Relaxed crystal structures

SmTe2 (P4/nmm), relaxed in r2SCAN+rVV10:
{"group": "P4/nmm", "origin": 2, "cell": {"a": 4.47, "c": 9.007}, "sites": [["Sm", "2c", 0.25, 0.25, 0.2713], ["Te", "2a", 0.75, 0.25, 0], ["Te", "2c", 0.25, 0.25, 0.6298]]}

SmSbTe (P4/nmm), relaxed in r2SCAN+rVV10:
{"group": "P4/nmm", "origin": 2, "cell": {"a": 4.302, "c": 9.416}, "sites": [["Sm", "2c", 0.25, 0.25, 0.2753], ["Sb", "2a", 0.75, 0.25, 0], ["Te", "2c", 0.25, 0.25, 0.6238]]}

YGeTe (P4/nmm), relaxed in r2SCAN+rVV10:
{"group": "P4/nmm", "origin": 2, "cell": {"a": 4.009, "c": 9.383}, "sites": [["Y", "2c", 0.25, 0.25, 0.2589], ["Ge", "2a", 0.75, 0.25, 0], ["Te", "2c", 0.25, 0.25, 0.6242]]}

LuAsTe (P4/nmm), relaxed in r2SCAN+rVV10:
{"group": "P4/nmm", "origin": 2, "cell": {"a": 4.001, "c": 8.904}, "sites": [["Lu", "2c", 0.25, 0.25, 0.249], ["As", "2a", 0.75, 0.25, 0], ["Te", "2c", 0.25, 0.25, 0.6291]]}

NdSbTe (P4/nmm), relaxed in PBEsol:
{"group": "P4/nmm", "origin": 2, "cell": {"a": 4.287, "c": 9.405}, "sites": [["Nd", "2c", 0.25, 0.25, 0.2743], ["Sb", "2a", 0.75, 0.25, 0], ["Te", "2c", 0.25, 0.25, 0.6229]]}
